Relaxed point defects in BaCsSiTe3 (C2/m)

Each is one defect in a periodic cell, named by the atoms that it adds and removes. Nearby atoms may have rearranged, and its site needn't be the most stable one. Unless it was free, the lattice is the bulk crystal's, which may come from another functional.

Te in place of one Cs atom (Ba8Cs7Si8Te25, charge -3), loosely relaxed in r2SCAN:
48
Lattice="-7.0778 -6.9988 9.5418 -7.0778 6.9988 9.5418 -9.4829 -6.9988 -9.5607" pbc="T T T"
Te -10.999 -3.794 -4.917
Te -9.568 -1.821 -2.163
Te -13.716 -9.165 -1.975
Te -10.123 -7.033 -1.866
Te -13.854 -5.153 -1.801
Si -12.51 -7.119 -1.09
Ba -8.317 -4.535 -0.209
Ba -12.391 -2.439 -0.229
Ba -4.119 -2.282 -0.198
Ba -16.601 -9.428 0.197
Si -16.466 -0.127 1.037
Si -8.23 0.06 1.205
Si -12.471 -7.089 1.262
Te -15.11 -12.167 1.754
Te -2.301 -0.067 1.792
Te -15.25 -2.168 1.921
Te -11.18 -5.003 1.956
Te -7.011 -2.043 1.954
Te -10.648 -0.062 1.99
Te -11.322 -9.184 2.079
Te -14.839 -7.047 2.141
Cs -14.418 -9.926 4.634
Cs -5.636 -4.526 4.724
Cs -18.046 -2.13 4.733
Cs -13.85 -4.485 4.778
Cs -9.747 -2.572 4.776
Cs -9.757 2.556 4.761
Te -21.217 -7.066 7.344
Te -12.514 2.12 7.314
Te -8.178 4.817 7.423
Te -8.862 -0.047 7.521
Te -12.9 -6.819 7.605
Te -8.311 -4.999 7.557
Te -16.448 -4.76 7.554
Te -12.483 -2.043 7.57
Si -11.293 0.093 8.329
Si -15.319 -6.897 8.393
Ba -19.392 -4.779 9.378
Ba -15.378 -2.249 9.691
Ba -7.198 2.221 9.673
Ba -11.135 -4.469 9.798
Si -11.189 0.009 10.684
Te -13.648 0.138 11.453
Te -10.124 2.227 11.494
Te -14.107 -4.898 11.684
Te -9.811 -1.926 11.916
Cs -12.235 -2.945 14.404
Si -14.104 -0.091 17.79

Te in place of one Cs atom (Ba8Cs7Si8Te25, charge -2, atomic moments summing to 0.5 μB), loosely relaxed in r2SCAN:
48
Lattice="-7.0778 -6.9988 9.5418 -7.0778 6.9988 9.5418 -9.4829 -6.9988 -9.5607" pbc="T T T"
Te -13.705 -9.098 -1.895
Te -10.081 -6.996 -1.883
Te -9.499 -1.874 -1.929
Te -13.727 -5.023 -1.822
Si -12.462 -7.047 -1.068
Ba -4.161 -2.247 -0.523
Ba -8.311 -4.584 -0.047
Ba -12.405 -2.359 0.004
Ba -16.613 -9.446 0.232
Si -16.487 -0.355 1.059
Si -8.199 0.058 1.241
Si -12.451 -7.037 1.289
Te -2.32 -0.497 1.762
Te -15.11 -12.426 1.918
Te -6.911 -2.003 1.913
Te -11.177 -4.973 2.049
Te -15.284 -2.363 1.979
Te -11.303 -9.12 2.144
Te -14.829 -7.009 2.126
Te -10.598 -0.019 2.062
Te -17.838 -10.976 3.085
Cs -14.505 -9.839 4.653
Cs -13.889 -4.412 4.82
Cs -5.628 -4.432 4.837
Cs -9.719 -2.623 4.832
Cs -18.032 -2.342 4.85
Cs -9.761 2.538 4.761
Te -12.645 1.988 7.263
Te -8.077 4.755 7.313
Te -21.151 -7.04 7.437
Te -8.952 -0.033 7.542
Te -12.955 -6.667 7.603
Te -8.289 -5.101 7.636
Te -16.577 -4.796 7.593
Te -12.411 -2.177 7.761
Si -11.371 0.06 8.326
Si -15.329 -6.839 8.424
Ba -19.456 -4.708 9.535
Ba -7.237 2.164 9.627
Ba -15.359 -2.289 9.702
Ba -10.901 -4.554 10.104
Si -11.431 0.354 10.666
Te -10.316 2.496 11.377
Te -9.969 -1.485 11.537
Te -13.769 0.151 11.622
Te -14.086 -4.899 11.701
Cs -12.057 -2.805 14.332
Si -14.059 -0.182 17.814

Te in place of one Ba atom (Ba7Cs8Si8Te25, charge +2), relaxed in r2SCAN:
48
Lattice="-7.0778 -6.9988 9.5418 -7.0778 6.9988 9.5418 -9.4829 -6.9988 -9.5607" pbc="T T T"
Si -9.527 -6.837 -8.39
Cs -10.935 -4.478 -4.688
Te -10.263 -7.196 -2.009
Te -13.724 -4.948 -2.004
Te -9.432 -2.148 -1.972
Te -14.041 -9.067 -1.89
Si -12.63 -7.043 -1.156
Ba -12.38 -2.288 -0.058
Ba -8.28 -4.852 -0.008
Ba -16.555 -4.53 -0.013
Ba -4.179 -2.294 0.031
Si -12.557 -7.094 1.184
Si -8.277 -0.028 1.167
Te -15.509 -11.571 1.794
Te -15.029 -7.206 1.895
Te -11.234 -9.072 1.994
Te -11.392 -4.998 1.963
Te -7.122 -2.143 1.951
Te -15.231 -1.746 2.03
Te -10.665 0.017 1.998
Te -2.391 0.06 2.04
Cs -5.622 -4.481 4.665
Cs -18.046 -2.6 4.699
Cs -9.802 -2.549 4.688
Cs -9.663 2.522 4.747
Cs -13.831 -9.552 4.829
Cs -13.968 -4.481 4.772
Te -12.965 -6.981 7.52
Te -21.247 -6.932 7.477
Te -16.62 -5.003 7.51
Te -12.393 -2.076 7.521
Te -8.401 5.251 7.49
Te -8.606 -0.207 7.626
Te -12.247 1.996 7.557
Te -8.128 -4.574 7.719
Si -15.355 -7.029 8.348
Si -11.078 -0.096 8.335
Ba -19.497 -4.654 9.516
Ba -11.213 -4.657 9.547
Ba -15.355 -2.415 9.526
Te -7.075 -2.311 9.537
Si -11.005 -0.047 10.675
Te -9.591 -2.07 11.403
Te -14.09 -5.001 11.548
Te -13.374 -0.201 11.523
Te -9.914 2.05 11.522
Cs -12.667 -2.599 14.364
Si -14.108 0.162 17.913

Te in place of one Ba atom (Ba7Cs8Si8Te25, charge -2), loosely relaxed in r2SCAN:
48
Lattice="-7.0778 -6.9988 9.5418 -7.0778 6.9988 9.5418 -9.4829 -6.9988 -9.5607" pbc="T T T"
Cs -10.917 -4.357 -4.835
Te -13.662 -8.839 -1.997
Te -9.953 -6.877 -1.989
Te -9.526 -1.958 -1.971
Te -13.554 -4.808 -1.875
Si -12.345 -6.908 -1.134
Ba -3.994 -2.187 -0.078
Ba -8.212 -4.557 -0.005
Ba -12.443 -2.224 0.141
Ba -16.533 -5.332 0.155
Si -8.201 0.147 1.153
Si -12.3 -6.933 1.254
Si -16.46 -0.217 1.278
Te -10.616 0.281 1.912
Te -11.04 -4.875 2.044
Te -15.454 -2.429 2.002
Te -7.011 -1.928 1.975
Te -2.312 0.013 2.038
Te -11.083 -9.009 2.066
Te -15.121 -12.334 2.207
Te -14.575 -7.038 2.257
Cs -10.036 -2.254 4.542
Cs -13.879 -9.625 4.805
Cs -18.071 -2.486 4.827
Cs -9.632 2.622 4.768
Cs -13.818 -4.376 4.857
Cs -5.812 -4.29 4.906
Te -8.668 -6.056 7.147
Te -21.212 -6.98 7.55
Te -12.965 -6.894 7.517
Te -16.639 -4.855 7.534
Te -8.964 -0.034 7.459
Te -12.406 2.179 7.55
Te -8.314 -3.303 7.614
Te -12.601 -1.925 7.552
Te -7.929 4.358 7.799
Si -15.359 -6.888 8.336
Si -11.287 0.06 8.395
Ba -10.942 -4.474 9.463
Ba -19.7 -4.432 9.535
Ba -15.359 -2.28 9.578
Si -11.27 0.072 10.78
Te -13.962 -4.852 11.505
Te -9.982 -1.891 11.613
Te -13.677 0.103 11.6
Te -10.108 2.185 11.558
Cs -12.64 -2.451 14.309
Si -14.047 -0.411 18.007

Te in place of one Ba atom (Ba7Cs8Si8Te25, charge +1, atomic moments summing to 0.6 μB), relaxed in r2SCAN:
48
Lattice="-7.0778 -6.9988 9.5418 -7.0778 6.9988 9.5418 -9.4829 -6.9988 -9.5607" pbc="T T T"
Si -9.559 -6.848 -8.473
Cs -10.93 -4.539 -4.705
Te -10.267 -7.209 -1.981
Te -9.449 -2.145 -1.995
Te -13.675 -4.907 -1.929
Te -14.087 -8.996 -1.802
Si -12.616 -7.016 -1.053
Ba -8.256 -4.841 -0.052
Ba -12.359 -2.269 -0.002
Ba -4.161 -2.302 -0.038
Ba -16.477 -4.665 0.145
Si -8.258 -0.022 1.153
Si -12.448 -6.984 1.299
Te -15.635 -11.533 1.698
Te -7.096 -2.139 1.92
Te -11.16 -9.04 2.018
Te -11.159 -4.926 1.995
Te -15.255 -1.725 2.035
Te -2.421 0.017 1.993
Te -10.642 0.065 2.002
Te -14.797 -6.975 2.185
Cs -5.637 -4.486 4.719
Cs -18.076 -2.598 4.704
Cs -9.727 -2.512 4.718
Cs -9.619 2.564 4.733
Cs -13.833 -9.561 4.782
Cs -13.87 -4.389 4.779
Te -8.322 -4.975 7.397
Te -21.241 -6.977 7.49
Te -12.983 -6.973 7.496
Te -16.655 -5.011 7.505
Te -12.401 -2.05 7.508
Te -12.299 2.01 7.487
Te -8.669 -0.124 7.634
Te -8.271 4.913 7.561
Si -15.37 -7.031 8.331
Si -11.134 -0.05 8.335
Ba -11.15 -4.666 9.468
Ba -19.576 -4.601 9.544
Ba -15.358 -2.443 9.519
Te -7.282 -2.221 9.5
Si -11.091 -0.024 10.678
Te -9.697 -2.059 11.388
Te -14.034 -5.011 11.517
Te -13.451 -0.186 11.534
Te -9.99 2.066 11.522
Cs -12.612 -2.624 14.36
Si -14.161 0.018 17.821

Te in place of one Ba atom (Ba7Cs8Si8Te25, charge -1, atomic moments summing to 0.6 μB), relaxed in r2SCAN:
48
Lattice="-7.0778 -6.9988 9.5418 -7.0778 6.9988 9.5418 -9.4829 -6.9988 -9.5607" pbc="T T T"
Cs -10.911 -4.38 -4.818
Te -13.653 -8.863 -2.012
Te -9.956 -6.919 -2.01
Te -9.494 -1.978 -1.984
Te -13.561 -4.819 -1.92
Si -12.352 -6.919 -1.16
Ba -8.215 -4.598 -0.038
Ba -4.089 -2.224 -0.03
Ba -16.512 -5.178 0.091
Ba -12.413 -2.233 0.089
Si -12.334 -6.934 1.223
Si -16.504 -0.143 1.249
Si -8.224 0.109 1.173
Te -15.435 -2.332 1.942
Te -11.064 -4.88 2
Te -7.036 -1.975 1.985
Te -2.346 -0.022 2.039
Te -10.629 0.193 1.966
Te -15.249 -12.174 2.087
Te -11.1 -8.995 2.053
Te -14.631 -7.024 2.182
Cs -9.871 -2.466 4.607
Cs -9.632 2.597 4.713
Cs -13.863 -9.567 4.791
Cs -13.863 -4.401 4.804
Cs -18.046 -2.507 4.82
Cs -5.725 -4.287 4.884
Te -8.663 -5.787 7.159
Te -21.242 -6.967 7.523
Te -8.961 -0.172 7.477
Te -12.337 2.092 7.525
Te -12.957 -6.872 7.551
Te -16.638 -4.877 7.556
Te -12.545 -2.034 7.558
Te -8.108 4.57 7.674
Te -8.06 -3.102 7.996
Si -15.356 -6.906 8.354
Si -11.317 -0.031 8.446
Ba -19.671 -4.449 9.546
Ba -10.974 -4.493 9.579
Ba -15.366 -2.3 9.579
Si -11.262 0.032 10.825
Te -13.988 -4.884 11.52
Te -10.078 2.153 11.528
Te -13.675 0.091 11.609
Te -9.963 -1.903 11.677
Cs -12.641 -2.491 14.314
Si -14.078 -0.298 17.979

Te in place of one Si atom (Ba8Cs8Si7Te25, charge -2), relaxed in r2SCAN:
48
Lattice="-7.0778 -6.9988 9.5418 -7.0778 6.9988 9.5418 -9.4829 -6.9988 -9.5607" pbc="T T T"
Cs -10.894 -4.551 -4.867
Te -13.674 -8.972 -2.134
Te -10.025 -7.028 -2.063
Te -13.609 -4.874 -2.068
Te -9.556 -2.047 -2.034
Si -12.424 -6.962 -1.266
Ba -8.297 -4.667 -0.073
Ba -12.537 -2.175 -0.058
Ba -16.516 -4.558 -0.04
Ba -4.067 -2.439 0.113
Si -12.427 -6.977 1.093
Si -8.293 0.031 1.175
Te -11.184 -4.906 1.843
Te -11.161 -9.005 1.923
Te -14.819 -7.071 1.872
Te -10.706 0.184 1.91
Te -7.188 -2.08 2.008
Te -15.102 -11.646 2.076
Te -16.477 -0.221 2.175
Te -14.912 -2.638 2.414
Te -2.945 -0.092 2.355
Cs -10.042 -2.28 4.612
Cs -5.591 -4.38 4.725
Cs -13.81 -9.478 4.766
Cs -17.962 -2.633 4.784
Cs -9.736 2.66 4.753
Cs -13.464 -4.849 4.862
Te -8.56 -4.729 6.936
Te -21.379 -6.844 7.493
Te -16.44 -4.94 7.466
Te -8.84 0.048 7.494
Te -12.47 2.022 7.511
Te -8.399 5.015 7.531
Te -12.457 -2.092 7.572
Te -12.94 -7.196 7.673
Si -11.221 -0.021 8.324
Si -15.36 -7.038 8.362
Si -7.368 -6.647 8.434
Ba -7.131 -2.505 9.328
Ba -19.525 -4.593 9.381
Ba -11.04 -4.838 9.465
Ba -15.316 -2.336 9.533
Si -11.178 -0.048 10.689
Te -14.075 -4.946 11.496
Te -9.992 -2.138 11.473
Te -13.571 0.029 11.517
Te -9.885 1.924 11.587
Cs -12.702 -2.415 14.373

Te in place of one Si atom (Ba8Cs8Si7Te25, charge -4), loosely relaxed in r2SCAN:
48
Lattice="-7.0778 -6.9988 9.5418 -7.0778 6.9988 9.5418 -9.4829 -6.9988 -9.5607" pbc="T T T"
Cs -10.806 -4.682 -5.024
Te -13.568 -9.093 -2.091
Te -9.978 -7.018 -2.075
Te -13.549 -4.927 -2.103
Te -9.537 -2.061 -2.011
Si -12.385 -7.01 -1.281
Ba -8.331 -4.649 -0.033
Ba -4.055 -2.237 0.001
Ba -12.654 -2.203 0.105
Si -12.409 -7.007 1.079
Si -8.349 -0.024 1.236
Te -14.788 -6.997 1.79
Te -11.138 -9.04 1.895
Te -11.169 -4.969 1.936
Te -7.123 -2.106 1.994
Te -15.269 -2.791 2.076
Te -10.723 -0.035 2.076
Te -2.891 -0.005 2.119
Te -15.142 -10.876 2.278
Te -14.904 0.226 2.258
Cs -17.948 -2.336 4.507
Cs -9.873 -2.667 4.743
Cs -9.928 2.546 4.695
Cs -13.873 -4.653 4.765
Cs -5.608 -4.51 4.791
Cs -13.535 -9.234 4.927
Te -8.454 4.846 7.258
Te -21.279 -7.046 7.386
Te -8.365 -4.936 7.412
Te -8.993 -0.016 7.357
Te -12.532 -2.095 7.508
Te -12.562 2.059 7.522
Te -16.742 -4.983 7.569
Te -13.047 -6.896 7.677
Si -11.338 -0.011 8.285
Si -15.465 -6.993 8.412
Ba -7.124 -2.328 9.298
Ba -7.126 2.348 9.3
Ba -15.4 -2.408 9.475
Ba -11.114 -4.709 9.62
Ba -19.79 -4.831 9.695
Si -11.246 0 10.655
Te -10.007 2.039 11.449
Te -9.95 -1.982 11.496
Te -13.64 -0.031 11.492
Te -14.23 -4.932 11.556
Cs -12.684 -2.575 14.311
Si -14.239 -0.107 18.214

Te in place of one Si atom (Ba8Cs8Si7Te25, charge -1, atomic moments summing to 0.5 μB), loosely relaxed in r2SCAN:
48
Lattice="-7.0778 -6.9988 9.5418 -7.0778 6.9988 9.5418 -9.4829 -6.9988 -9.5607" pbc="T T T"
Te -9.492 -7.06 -7.596
Cs -10.91 -4.501 -4.87
Te -13.643 -9.027 -2.083
Te -10.019 -7.007 -2.08
Te -13.614 -4.925 -2.071
Te -9.517 -2.043 -2.06
Si -12.408 -6.989 -1.25
Ba -8.287 -4.668 -0.06
Ba -4.142 -2.366 0.01
Ba -12.414 -2.306 -0.048
Si -12.389 -7.001 1.116
Si -8.297 0.006 1.17
Te -11.155 -9.047 1.937
Te -14.772 -7.012 1.941
Te -11.144 -4.96 1.934
Te -15.097 -11.553 2.014
Te -7.112 -2.077 1.972
Te -10.687 0.034 1.985
Te -15.021 -2.528 2.155
Te -2.986 -0.023 2.22
Cs -17.987 -2.553 4.707
Cs -9.821 -2.512 4.714
Cs -9.781 2.598 4.738
Cs -13.804 -9.449 4.797
Cs -5.613 -4.427 4.762
Cs -13.719 -4.674 4.852
Te -8.378 -4.858 7.425
Te -21.285 -6.985 7.51
Te -16.536 -4.935 7.491
Te -12.464 -2.052 7.506
Te -8.862 0.034 7.467
Te -12.479 2.043 7.498
Te -8.352 4.949 7.523
Te -12.967 -7.049 7.573
Si -15.371 -7.007 8.346
Si -11.24 0.001 8.322
Si -7.158 -6.929 8.413
Ba -19.478 -4.657 9.442
Ba -11.212 -4.689 9.519
Ba -15.342 -2.312 9.507
Ba -7.092 -2.302 9.46
Ba -7.049 2.342 9.499
Si -11.205 -0.002 10.691
Te -14.165 -4.924 11.517
Te -9.997 -2.061 11.51
Te -13.59 0.024 11.535
Te -9.958 2.024 11.531
Cs -12.694 -2.526 14.321

Te in place of one Si atom (Ba8Cs8Si7Te25, charge -3, atomic moments summing to 0.5 μB), loosely relaxed in r2SCAN:
48
Lattice="-7.0778 -6.9988 9.5418 -7.0778 6.9988 9.5418 -9.4829 -6.9988 -9.5607" pbc="T T T"
Cs -10.805 -4.674 -5.044
Te -13.531 -9.071 -2.062
Te -9.959 -6.98 -2.096
Te -13.576 -4.949 -2.08
Te -9.451 -2.064 -2.082
Si -12.352 -6.991 -1.255
Ba -8.203 -4.676 -0.091
Ba -16.416 -9.362 0.022
Ba -16.492 -4.438 -0.003
Ba -12.409 -2.329 -0.032
Ba -4.011 -2.175 0.139
Si -12.307 -6.965 1.112
Si -8.323 -0.009 1.158
Te -1.208 -0.397 1.27
Te -11.038 -8.996 1.914
Te -14.696 -6.899 1.891
Te -11.028 -4.944 1.931
Te -7.181 -2.123 1.944
Te -10.691 -0.044 2.02
Te -15.06 -11.517 2.115
Te -14.971 -2.295 2.079
Te -3.832 0.046 2.839
Cs -17.928 -2.399 4.562
Cs -13.729 -9.337 4.739
Cs -13.778 -4.493 4.749
Cs -9.844 2.509 4.701
Cs -5.542 -4.422 4.777
Cs -9.742 -2.563 4.779
Te -8.392 4.892 7.193
Te -21.351 -7.038 7.544
Te -16.613 -4.955 7.476
Te -8.335 -4.928 7.475
Te -8.739 0.028 7.525
Te -12.948 -6.929 7.602
Te -12.318 -2.094 7.607
Te -12.348 2.083 7.589
Si -15.372 -6.988 8.331
Si -11.12 0.011 8.357
Ba -15.313 -2.335 9.421
Ba -19.579 -4.707 9.623
Ba -11.054 -4.799 9.75
Si -11.129 0.005 10.721
Te -14.299 -4.872 11.481
Te -13.53 -0.023 11.528
Te -9.874 -2.011 11.568
Te -9.93 2.063 11.554
Cs -12.567 -2.685 14.262
Si -14.352 -0.103 17.891

Cs in place of one Ba atom (Ba19Cs21Si20Te60, charge -1), relaxed in r2SCAN:
120
Lattice="5.3427 -13.9976 9.556 -5.3427 -13.9976 -9.556 15.3582 6.9988 -9.5324" pbc="T T T"
Si 10.035 -7.103 -17.902
Cs 8.539 -4.42 -14.369
Cs 12.65 -2.601 -14.362
Cs 12.58 -11.462 -14.336
Cs 8.49 -9.56 -14.332
Te 9.949 -16.069 -11.559
Te 5.294 -14.019 -11.573
Te 13.464 -13.914 -11.624
Te 5.82 -9.022 -11.56
Te 9.458 -7.005 -11.587
Te 5.885 -4.93 -11.563
Te 13.58 -0.113 -11.575
Te 1.685 -11.98 -11.546
Te 9.861 -11.945 -11.539
Te 14.178 -9.135 -11.522
Te 14.118 -5.008 -11.532
Te 9.98 -2.103 -11.545
Si 2.912 -14.028 -10.728
Si 11.129 -13.984 -10.728
Si 7.082 -6.994 -10.735
Si 11.204 -0.055 -10.726
Ba 11.262 -18.668 -9.556
Ba 11.233 -9.366 -9.578
Ba 2.906 -9.319 -9.561
Ba 7.09 -2.319 -9.556
Cs 15.348 -16.425 -9.542
Ba 7.081 -16.322 -9.536
Ba -1.252 -11.667 -9.538
Ba 7.017 -11.654 -9.544
Ba 11.212 -4.712 -9.538
Si 2.918 -14.028 -8.361
Si 7.093 -7.005 -8.366
Si 11.223 -0.033 -8.359
Si 11.13 -14.002 -8.348
Si 15.358 -7.053 -8.347
Te 8.323 -18.968 -7.552
Te -4.212 -16.248 -7.601
Te 12.428 2.026 -7.551
Te 12.977 -21.023 -7.524
Te 4.15 -16.078 -7.54
Te 12.243 -16.059 -7.459
Te 0.54 -14.019 -7.518
Te 8.733 -13.928 -7.514
Te 4.12 -11.962 -7.542
Te 12.406 -11.961 -7.545
Te 0.064 -9.069 -7.524
Te 8.324 -9.05 -7.546
Te 4.713 -7.024 -7.523
Te 12.969 -7.03 -7.515
Te 8.294 -4.937 -7.543
Te 12.447 -2.085 -7.537
Te 8.843 -0.034 -7.506
Te -3.988 -12.212 -7.412
Cs 5.759 -23.53 -4.773
Cs 5.611 -18.449 -4.763
Cs 1.473 -16.622 -4.759
Cs 1.437 -11.476 -4.762
Cs 9.76 -11.444 -4.774
Cs 5.604 -9.606 -4.785
Cs 13.889 -9.619 -4.774
Cs 5.601 -4.472 -4.769
Cs 13.883 -4.466 -4.768
Cs 9.757 -2.594 -4.751
Cs 9.749 2.534 -4.762
Cs 9.594 -16.539 -4.745
Te 3.119 -23.051 -2.087
Te 19.336 -5.219 -2.136
Te 6.622 -20.918 -2.026
Te 2.961 -18.954 -1.989
Te 7.02 -16.036 -1.953
Te 2.39 -14.025 -2.004
Te 10.65 -14.007 -2.013
Te 15.349 -11.988 -1.992
Te 7.066 -11.934 -1.979
Te 2.919 -9.092 -1.988
Te 11.202 -9.08 -1.99
Te 6.53 -7.043 -2.013
Te 14.795 -7.002 -2.035
Te 2.931 -4.988 -1.986
Te 11.179 -4.966 -1.984
Te 7.038 -2.098 -1.974
Te 2.378 -0.018 -2.019
Te 19.58 -9.25 -1.95
Si 4.228 -20.998 -1.186
Si -0.001 -14.055 -1.18
Si 8.272 -13.995 -1.157
Si 4.147 -7.04 -1.172
Si 12.421 -7.017 -1.181
Ba 0.002 -18.809 -0.002
Ba 8.341 -18.65 0.009
Ba 4.154 -11.71 0.021
Ba 12.436 -11.704 0.009
Ba 0.002 -9.41 0
Ba 8.3 -9.328 0.024
Ba 16.626 -9.323 -0.043
Ba 0.002 -4.854 -0.001
Ba 8.271 -4.714 0.027
Ba 4.083 -2.331 0.032
Ba 4.124 -16.362 0.059
Si 4.227 -20.984 1.193
Si 8.303 -13.986 1.209
Si 4.167 -7.051 1.196
Si 12.443 -7.016 1.184
Te 5.497 -18.946 2.004
Te 1.181 -16.13 1.993
Te 9.55 -16.024 2.029
Te 1.235 -12.003 2.009
Te 9.528 -11.932 2.019
Te 5.402 -9.094 2.011
Te 13.691 -9.071 1.968
Te 1.789 -7.111 2.04
Te 10.064 -7.022 2.045
Te 5.351 -4.979 2.015
Te 1.89 -20.919 2.081
Te 5.926 -14.002 2.061
Cs 2.778 -18.482 4.797
Cs 6.881 -16.564 4.791
Cs 6.838 -11.419 4.826
Cs 2.715 -9.599 4.827
Si 5.32 -14.099 8.36
